Relaxed point defects in Cd7ZnTe8 (F-43m)

Each is one defect in a periodic cell, named by the atoms that it adds and removes. Nearby atoms may have rearranged, and its site needn't be the most stable one. Unless it was free, the lattice is the bulk crystal's, which may come from another functional.

One Zn vacancy (Cd56Te64Zn7, charge -2), relaxed in r2SCAN+rVV10:
127
Lattice="-12.9239 0 12.9239 0 12.9239 12.9239 -12.9239 12.9239 0" pbc="T T T"
Te -1.619 1.62 1.617
Te -4.85 4.855 1.6
Te -8.072 8.076 1.606
Te -11.308 11.307 1.619
Te -4.848 1.609 4.846
Te -1.603 4.852 4.847
Te -11.315 8.074 4.849
Te -8.009 4.914 4.911
Te -4.909 8.014 4.909
Te -8.069 11.321 4.851
Te -14.471 11.378 4.924
Te -11.373 14.476 4.923
Zn -6.461 6.466 6.459
Cd -9.698 9.7 6.473
Zn -12.924 12.926 6.451
Cd -16.145 16.146 6.471
Te -4.913 4.915 8.007
Te -8.012 8.014 8.011
Te -11.378 11.385 8.011
Te -14.467 14.472 8.014
Te -8.073 1.607 8.072
Te -11.318 4.851 8.071
Te -14.579 8.083 8.078
Te -1.605 8.074 8.07
Te -17.767 11.269 8.075
Te -4.851 11.32 8.069
Te -8.077 14.588 8.08
Te -11.263 17.773 8.077
Cd -9.698 6.47 9.699
Cd -12.923 9.672 9.669
Cd -6.472 9.7 9.699
Cd -16.171 12.915 9.669
Cd -9.667 12.929 9.668
Cd -19.37 16.145 9.698
Cd -12.911 16.176 9.669
Cd -16.145 19.368 9.698
Te -11.306 1.616 11.302
Te -8.07 4.85 11.317
Te -17.765 8.083 11.261
Te -4.849 8.074 11.313
Te -14.537 11.308 11.304
Te -1.62 11.305 11.307
Te -11.303 14.543 11.303
Te -8.081 17.774 11.264
Te -14.471 4.929 11.37
Te -11.375 8.017 11.375
Te -20.921 11.377 11.374
Te -8.012 11.383 11.378
Te -17.83 14.469 11.375
Te -4.926 14.477 11.374
Te -14.464 17.834 11.378
Te -11.39 20.936 11.387
Zn -12.923 6.456 12.917
Cd -16.172 9.671 12.914
Cd -9.667 9.67 12.926
Zn -19.392 12.923 12.919
Cd -12.919 12.923 12.921
Zn -6.453 12.925 12.925
Cd -0.001 12.922 12.923
Cd -16.17 16.171 12.926
Cd -9.669 16.176 12.914
Zn -12.932 19.395 12.931
Cd -22.616 16.148 12.953
Cd -19.383 19.383 12.975
Cd -16.155 22.615 12.957
Te -11.372 4.93 14.462
Te -14.468 8.018 14.465
Te -11.304 11.307 14.537
Te -17.832 11.382 14.462
Te -4.927 11.376 14.47
Te -20.924 14.468 14.472
Te -14.538 14.54 14.54
Te -8.016 14.472 14.467
Te -11.38 17.835 14.464
Te -14.477 20.926 14.478
Te -8.076 8.079 14.579
Te -17.766 17.766 14.577
Cd -16.145 6.472 16.144
Cd -19.369 9.701 16.146
Cd -6.471 16.147 16.144
Cd -25.81 16.154 16.148
Cd -9.699 19.369 16.146
Cd -12.913 9.668 16.171
Cd -16.172 12.923 16.173
Cd -9.669 12.914 16.172
Cd -22.618 12.95 16.155
Cd -19.503 16.21 16.213
Cd -12.925 16.171 16.173
Cd -22.545 19.255 16.213
Cd -16.218 19.494 16.223
Cd -19.26 22.545 16.219
Cd -12.955 22.615 16.155
Cd -16.153 25.81 16.15
Te -11.261 8.078 17.761
Te -8.075 11.266 17.766
Te -14.463 11.379 17.829
Te -11.376 14.467 17.83
Te -17.762 14.581 17.764
Te -14.576 17.764 17.769
Te -20.831 17.926 17.928
Te -17.922 20.841 17.927
Cd -22.547 16.219 19.261
Cd -16.216 22.55 19.262
Cd -16.145 9.7 19.37
Zn -12.923 12.924 19.39
Cd -19.384 12.981 19.386
Cd -9.699 16.145 19.371
Cd -25.792 19.386 19.382
Cd -12.976 19.384 19.386
Cd -19.385 25.796 19.383
Cd -16.217 16.213 19.509
Cd -22.554 22.551 19.499
Te -17.933 17.933 20.83
Te -11.378 11.377 20.916
Te -14.477 14.468 20.924
Te -20.856 20.848 20.855
Cd -16.218 19.262 22.546
Cd -16.157 12.951 22.622
Cd -12.956 16.15 22.616
Cd -19.26 16.224 22.552
Cd -22.566 19.513 22.564
Cd -25.818 22.621 22.614
Cd -19.502 22.555 22.551
Cd -22.618 25.809 22.614
Cd -16.15 16.153 25.812
Cd -19.384 19.389 25.791
Cd -22.616 22.62 25.818

One Cd vacancy (Cd55Te64Zn8, charge -2), relaxed in r2SCAN+rVV10:
127
Lattice="-12.9239 0 12.9239 0 12.9239 12.9239 -12.9239 12.9239 0" pbc="T T T"
Cd -6.462 6.465 0.01
Cd -3.123 3.124 0.098
Cd -9.801 9.808 0.091
Te -1.412 1.41 1.416
Te -11.531 11.528 1.385
Te -4.829 4.831 1.597
Te -8.102 8.105 1.593
Cd -3.121 0.088 3.129
Cd -0.094 3.125 3.126
Cd -12.813 9.802 3.117
Cd -9.801 12.817 3.113
Cd -6.456 3.233 3.237
Cd -9.684 6.46 3.233
Cd -3.235 6.457 3.235
Cd -6.462 9.687 3.232
Te -4.826 1.599 4.829
Te -1.597 4.83 4.829
Te -11.323 8.098 4.824
Te -8.098 11.329 4.822
Te -8.009 4.913 4.916
Te -4.915 8.011 4.914
Te -14.45 11.388 4.88
Te -11.376 14.466 4.871
Cd -16.122 9.717 6.409
Zn -12.913 12.93 6.425
Cd -6.463 0.011 6.465
Cd -9.689 3.233 6.467
Cd -3.234 3.233 6.462
Cd -12.909 6.457 6.463
Zn -6.463 6.46 6.464
Cd -0.01 6.465 6.463
Cd -9.684 9.685 6.459
Cd -3.233 9.688 6.459
Cd -6.459 12.911 6.46
Te -4.916 4.915 8.011
Te -8.012 8.008 8.014
Te -11.369 11.38 7.999
Te -14.465 14.479 8
Te -8.099 1.598 8.101
Te -11.33 4.822 8.101
Te -14.544 8.08 8.075
Te -1.597 8.104 8.099
Te -17.764 11.303 8.073
Te -4.822 11.329 8.097
Te -8.072 14.552 8.075
Te -11.294 17.776 8.071
Cd -6.466 3.234 9.692
Cd -16.126 6.413 9.713
Cd -9.69 6.45 9.691
Cd -3.233 6.461 9.686
Cd -19.427 9.719 9.712
Cd -12.891 9.684 9.685
Cd -6.455 9.685 9.686
Cd -9.678 12.897 9.686
Cd -16.158 12.951 9.684
Cd -12.941 16.165 9.685
Cd -9.8 0.087 9.801
Cd -12.829 3.114 9.807
Cd -0.091 9.805 9.797
Cd -3.113 12.818 9.802
Te -8.099 4.824 11.332
Te -17.768 8.08 11.296
Te -4.822 8.1 11.326
Te -14.539 11.308 11.302
Te -11.3 14.545 11.303
Te -8.071 17.775 11.294
Te -14.461 4.883 11.389
Te -11.373 7.998 11.377
Te -20.959 11.39 11.386
Te -7.991 11.379 11.375
Te -17.842 14.482 11.375
Te -4.869 14.467 11.379
Te -14.463 17.856 11.373
Te -11.377 20.976 11.376
Te -11.511 1.401 11.516
Te -1.389 11.521 11.527
Cd -9.808 3.12 12.833
Cd -3.116 9.803 12.822
Zn -12.93 6.434 12.927
Cd -6.461 6.46 12.911
Cd -16.164 9.691 12.946
Cd -9.681 9.685 12.895
Zn -19.419 12.935 12.924
Cd -12.922 12.925 12.922
Zn -6.42 12.932 12.919
Cd -16.154 16.167 12.896
Cd -9.682 16.164 12.945
Zn -12.918 19.433 12.918
Te -11.391 4.888 14.462
Te -14.478 8.01 14.474
Te -8.073 8.082 14.548
Te -11.302 11.309 14.539
Te -17.853 11.383 14.469
Te -4.876 11.392 14.456
Te -20.97 14.468 14.465
Te -14.54 14.548 14.541
Te -7.998 14.478 14.469
Te -17.766 17.778 14.546
Te -11.373 17.856 14.463
Te -14.458 20.976 14.46
Cd -9.712 6.415 16.128
Cd -6.404 9.719 16.125
Cd -19.426 16.133 16.127
Cd -16.123 19.437 16.125
Cd -12.944 9.686 16.16
Cd -16.162 12.899 16.157
Cd -9.681 12.948 16.159
Cd -12.891 16.165 16.157
Te -11.296 8.08 17.769
Te -8.071 11.302 17.766
Te -14.473 11.379 17.84
Te -11.37 14.477 17.843
Te -17.769 14.552 17.768
Te -20.928 17.843 17.832
Te -14.544 17.776 17.765
Te -17.83 20.94 17.832
Cd -22.633 16.131 19.334
Cd -9.712 9.719 19.429
Zn -12.927 12.929 19.413
Cd -16.126 16.133 19.426
Zn -19.38 19.393 19.38
Te -17.831 17.844 20.927
Te -20.931 20.942 20.931
Te -11.388 11.392 20.957
Te -14.464 14.464 20.967
Cd -19.33 16.132 22.635
Cd -22.635 19.433 22.636
